Relaxed surfaces of Hg2Mo2O7 (P-1)

Miller indices refer to the conventional cell with roughly a = 7.1 Å, b = 7.2 Å, c = 8.2 Å, alpha = 64.7°, beta = 66.4°, gamma = 66.9°. A slab's termination, or an adsorbate's site, needn't be the most stable one. Unless it was free, the lattice is the bulk crystal's, which may come from another functional.

A (10-1) slab (12 Hg, 12 Mo and 42 O atoms), relaxed in r2SCAN+rVV10:
66
Lattice="7.0855 0 0 -0.8631 11.0663 0 0 0 27.5293" pbc="T T F"
O -0.056 3.567 7.175
O 1.655 1.495 7.302
O 6.194 0.996 8.187
Mo 0.554 2.385 8.219
O 3.046 10.088 8.221
Hg 2.538 8.087 8.647
O 4.884 5.471 8.933
Hg 2.03 5.611 8.978
Mo 4.765 0.343 9.088
O 1.745 3.573 9.222
O 3.68 1.636 9.51
O 6.155 3.252 9.848
O 1.094 1.409 10.182
Mo 5.355 4.698 10.375
Hg 0.091 10.402 10.435
O 4.516 10.721 10.543
Hg -0.206 7.883 10.662
O -0.185 5.766 10.847
Mo 2.359 2.595 11.024
O 3.723 3.938 10.977
O 2.603 8.603 11.334
O 4.397 6.554 11.387
O 3.068 1.448 12.089
O 1.279 3.506 12.07
O 1.934 6.113 12.418
Mo 3.29 7.44 12.406
O 5.882 4.259 12.576
Hg 6.013 2.126 12.824
Mo 0.306 5.319 13.021
O 0.549 10.428 13.026
Hg 4.772 10.708 13.155
O 4.523 8.616 13.297
O 6.552 6.759 13.539
O 1.908 8.301 13.99
O 3.937 6.444 14.232
Hg 3.688 4.352 14.374
O 0.825 4.632 14.503
Mo 1.068 9.741 14.508
Hg 3.309 1.867 14.705
O 2.578 10.801 14.954
Mo 5.17 7.62 15.124
O -0.56 8.947 15.111
O 6.255 2.546 15.44
O 0.958 0.488 15.46
O 4.063 8.506 16.142
O 5.857 6.458 16.195
Mo 6.964 1.399 16.505
O 5.599 0.055 16.552
O 1.559 9.294 16.683
Hg 1.58 7.177 16.868
O 3.943 4.339 16.987
Hg 1.283 4.658 17.094
Mo 3.105 10.362 17.155
O 1.143 2.584 17.347
O 3.168 0.741 17.682
O 5.642 2.358 18.019
O 0.492 0.421 18.307
Mo 4.558 3.651 18.441
Hg -0.656 9.449 18.551
O 3.576 9.589 18.596
Hg 5.922 6.974 18.883
Mo 1.683 1.608 19.31
O 3.128 2.998 19.342
O 5.414 4.972 19.308
O 0.582 2.499 20.228
O 2.293 0.427 20.354

A (11-1) slab (16 Hg, 16 Mo and 56 O atoms), relaxed in r2SCAN+rVV10:
88
Lattice="7.7501 0 0 -3.7432 12.1314 0 0 0 27.7058" pbc="T T F"
O -1.506 7.262 7.181
O 1.788 7.393 7.235
O 1.965 1.582 7.831
O 5.901 1.482 7.868
O -0.039 3.352 8.264
Hg 3.377 11.948 8.315
O 2.269 4.856 8.411
Hg 3.187 0.024 8.513
O 5.599 4.834 8.466
Mo 1.625 3.127 8.741
Mo -1.58 6.635 8.738
Mo 2.235 6.75 8.724
O 3.984 6.957 8.763
Mo 5.618 2.986 8.864
Hg -3.036 9.854 8.951
O 3.878 2.856 9.088
O 0.1 6.293 9.126
Hg 0.608 9.994 9.2
O -1.688 8.377 9.661
O 1.74 8.331 9.76
O 6.22 2.737 10.446
O 1.512 2.845 10.423
O 2.338 12.024 10.687
O -2.172 12.105 10.716
O 2.246 6.233 10.921
O 5.686 6.249 10.993
O 3.881 8.362 11.45
Hg 3.306 4.59 11.721
Mo -2.209 7.954 11.819
Mo 1.749 7.821 11.869
Hg -0.737 4.883 12.033
O 0.014 7.566 11.972
O -1.534 9.741 12.023
O 1.638 9.724 12.078
O 0.092 11.91 12.219
Mo 2.3 11.487 12.316
Mo -1.638 11.62 12.277
Hg 4.569 2.544 12.549
O 3.968 11.093 12.65
Hg 0.487 2.795 12.847
O 5.951 1.035 13.236
O 1.58 1.022 13.302
O 2.319 7.354 13.417
O -2.284 7.461 13.456
O 2.276 4.595 14.25
O 5.423 4.703 14.289
O -1.588 11.035 14.404
O 1.792 11.022 14.469
Hg -0.495 9.262 14.859
O 3.775 0.964 15.056
Hg 3.174 9.512 15.156
Mo 1.63 0.437 15.428
Mo 5.442 0.569 15.39
O 7.651 0.147 15.487
O 6.105 2.332 15.628
O 1.526 2.316 15.682
O -0.022 4.491 15.733
Hg 0.729 7.174 15.673
Mo 5.993 4.236 15.837
Mo 2.201 4.102 15.887
Hg 4.437 7.467 15.984
O 3.862 3.695 16.256
O 2.057 5.808 16.713
O 5.496 5.824 16.785
O 5.404 0.033 17.019
O -1.579 12.083 16.99
O -1.519 9.212 17.283
O 1.523 9.32 17.26
O 6.003 3.726 17.946
O 1.68 3.679 18.045
Hg -0.616 2.063 18.506
O -0.108 5.764 18.58
O 3.864 9.201 18.618
Hg 3.029 2.202 18.755
Mo 2.124 9.071 18.842
O 3.759 5.1 18.942
Mo 5.508 5.307 18.982
Mo 1.573 5.422 18.968
Mo -1.632 8.93 18.965
O 2.144 7.222 19.24
Hg -3.194 12.033 19.193
O 5.473 7.201 19.294
Hg 4.366 0.109 19.39
O 0.032 8.705 19.442
O 1.842 10.575 19.838
O -1.973 10.475 19.874
O 5.954 4.664 20.471
O 1.498 4.795 20.524

A (100) slab (8 Hg, 8 Mo and 28 O atoms), relaxed in r2SCAN+rVV10:
44
Lattice="7.0855 0 0 -3.683 7.2955 0 0 0 26.5777" pbc="T T F"
O 1.792 2.137 7.379
O -1.357 6.622 7.366
O 6.203 1.217 7.852
O 4.718 3.484 8.053
Hg 2.09 4.047 8.194
Mo 2.194 0.692 8.353
Mo 5.414 2.229 8.979
O 3.791 1.077 9.12
Hg 2.355 6.252 9.386
O 1.105 0.304 9.721
O -0.194 2.972 9.891
O 5.829 0.74 10.638
O 4.368 3.276 10.757
Hg -0.357 4.859 10.9
O 1.958 2.262 11.382
Mo 0.3 1.349 11.531
O 2.508 4.967 11.814
Hg 0.011 7.106 12.039
Mo 3.265 3.457 12.105
O -2.921 7.267 12.426
O -0.513 2.36 12.706
O 3.97 1.624 13.105
O 4.489 4.003 13.473
O 1.887 3.268 13.872
O 0.612 5.656 14.152
Mo 5.194 2.17 14.472
Hg -2.32 5.817 14.539
O 5.952 0.661 14.763
Mo 1.074 4.278 15.047
O -0.584 3.365 15.195
Hg 1.731 0.768 15.677
O 4.091 2.352 15.82
O 2.63 4.888 15.94
O 1.568 2.656 16.687
O 0.269 5.323 16.856
Hg 2.422 6.671 17.192
O 4.668 4.551 17.457
Mo 3.046 3.399 17.599
Mo -0.82 4.936 18.225
Hg -0.716 1.581 18.384
O 3.742 2.143 18.524
O 2.256 4.41 18.726
O -0.418 3.49 19.198
O -0.952 6.301 19.212

A (010) slab (8 Hg, 8 Mo and 28 O atoms), relaxed in r2SCAN+rVV10:
44
Lattice="7.0583 0 0 -3.2982 7.3433 0 0 0 28.3046" pbc="T T F"
O 4.42 0.416 7.754
O 1.64 0.554 8.066
Hg 0.089 1.791 8.848
Mo 3.2 0.274 8.926
O 1.967 3.886 8.897
Hg 5.282 3.271 9.834
O 0.447 5.968 9.764
O 3.508 1.59 10.023
Mo 1.862 4.817 10.321
O -1.838 7.183 10.622
O 3.794 4.632 10.666
O 2.519 6.536 11.248
O 1.1 3.847 11.545
Mo -2.656 6.273 11.831
Hg 4.434 0.414 12.291
O -1.201 5.223 12.416
O -1.052 2.469 12.482
O 0.423 0.06 13.114
Hg 2.54 1.873 13.106
Mo -0.46 3.778 13.417
O 3.328 4.868 13.457
O 0.761 5.548 14.141
O 1.135 3.103 14.163
O -1.432 3.783 14.848
Mo 2.356 4.874 14.887
O 4.771 1.248 15.191
Hg -0.644 6.779 15.199
O 2.948 6.183 15.823
O 3.096 3.429 15.888
Hg 0.76 0.894 16.014
Mo 4.552 2.378 16.474
O 0.796 4.805 16.76
O -0.623 2.116 17.056
O 5.16 4.019 17.639
O 3.734 1.469 17.683
Mo 0.034 3.834 17.984
O -1.612 7.062 18.282
O 1.448 2.683 18.54
Hg 3.672 5.381 18.471
Mo 1.994 1.034 19.379
O -0.072 4.765 19.408
Hg 1.807 6.861 19.457
O 3.554 0.754 20.238
O 0.774 0.892 20.551

A (11-1) slab (24 Hg, 24 Mo and 84 O atoms), relaxed in r2SCAN+rVV10 with the first 44 atoms held:
132
Lattice="7.7501 0 0 -3.7432 12.1314 0 0 0 34.5154" pbc="T T F"
O 2.282 4.571 14.1
O 5.43 4.732 14.164
O -1.588 11.058 14.426
O 1.763 11.055 14.528
O 3.767 1.042 14.982
Hg -0.519 9.353 15.049
Hg 3.135 9.606 15.328
Mo 1.615 0.491 15.406
Mo 5.42 0.636 15.363
O 7.641 0.174 15.509
O 6.143 2.393 15.498
O 1.493 2.37 15.612
O -0.006 4.59 15.601
Mo 2.215 4.127 15.748
Mo 6.021 4.272 15.704
Hg 0.758 7.289 15.782
O 3.869 3.722 16.128
Hg 4.412 7.542 16.062
O 2.129 5.839 16.583
O 5.48 5.836 16.685
O 2.206 0.031 16.947
O 5.353 0.192 17.011
O -1.568 9.408 17.504
O 1.579 9.57 17.569
O 6.055 3.764 17.83
O 1.656 3.762 17.932
O -0.083 5.879 18.387
Hg -0.626 2.059 18.454
Hg 3.028 2.312 18.733
Mo 5.514 5.329 18.811
Mo 1.57 5.474 18.767
O 3.791 5.011 18.914
O 2.292 7.231 18.903
O 5.393 7.208 19.017
O 3.894 9.427 19.006
Mo 2.171 9.11 19.109
Mo -1.635 8.965 19.153
Hg -3.092 12.126 19.187
Hg 4.305 0.248 19.466
O 0.018 8.559 19.533
O -1.721 10.677 19.988
O 1.63 10.674 20.09
O 6.106 4.869 20.352
O 1.503 5.03 20.416
O -1.516 7.26 7.222
O 1.777 7.412 7.285
O 5.908 1.464 7.82
O 1.988 1.583 7.778
O -0.034 3.339 8.236
Hg 3.373 11.926 8.287
O 2.258 4.859 8.442
Hg 3.181 0.011 8.494
O 5.613 4.83 8.509
Mo 1.634 3.112 8.709
Mo 5.634 2.959 8.832
Mo -1.591 6.636 8.778
Mo 2.22 6.757 8.771
O 3.972 6.948 8.807
O 3.892 2.844 9.046
Hg 4.708 9.844 8.969
O 0.093 6.3 9.173
Hg 0.596 9.988 9.231
O -1.707 8.373 9.705
O 1.731 8.333 9.817
O 6.23 2.655 10.406
O 1.525 2.781 10.381
O 2.36 11.929 10.686
O -2.186 12.053 10.721
O 2.243 6.227 10.964
O 5.665 6.247 11.039
O 3.873 8.343 11.525
Hg 3.336 4.566 11.67
Mo 1.742 7.795 11.937
Mo -2.214 7.941 11.886
Hg -0.721 4.862 11.985
O 0.007 7.531 12.023
O -1.519 9.719 12.058
O 1.614 9.695 12.157
O 0.092 11.899 12.21
Mo 2.309 11.446 12.331
Mo -1.634 11.59 12.284
Hg 4.568 2.496 12.473
O 3.969 11.048 12.688
Hg 0.476 2.757 12.767
O 5.965 1.01 13.198
O 1.565 1.006 13.282
O 2.301 7.341 13.492
O -2.276 7.484 13.533
O 6.061 2.117 20.982
O 1.484 2.26 21.023
O 2.22 8.595 21.234
O -2.179 8.591 21.317
Hg 3.309 6.844 21.748
O 3.823 10.684 21.827
Hg -0.783 7.105 22.043
Mo 1.676 10.142 22.232
Mo -2.267 10.286 22.185
O -0.05 9.833 22.306
O -1.572 12.038 22.358
O 3.778 2.07 22.493
Hg 4.506 4.739 22.53
O 1.561 12.013 22.457
Mo 6 1.66 22.63
Mo 2.043 1.806 22.578
Hg 0.45 5.034 22.845
O -0.088 1.258 22.991
O 5.871 3.353 23.476
O 1.542 3.373 23.551
O 2.228 9.679 23.794
O -2.318 9.803 23.83
O 2.261 6.82 24.135
O 5.305 6.945 24.109
O 2.054 1.268 24.699
O 5.492 1.228 24.81
O 3.692 3.301 25.343
Hg -0.554 11.744 25.285
O -0.107 6.756 25.469
Hg 3.084 11.888 25.546
O -0.186 2.653 25.708
Mo 1.565 2.844 25.744
Mo 5.376 2.965 25.737
Mo -1.849 6.641 25.683
Mo 2.152 6.489 25.807
O 5.923 4.771 26.006
Hg 0.604 9.59 26.021
O 1.528 4.742 26.074
Hg 4.419 9.807 26.229
O 3.82 6.261 26.28
O 1.797 8.018 26.737
O -2.122 8.137 26.696
O 2.008 2.189 27.23
O 5.301 2.341 27.294
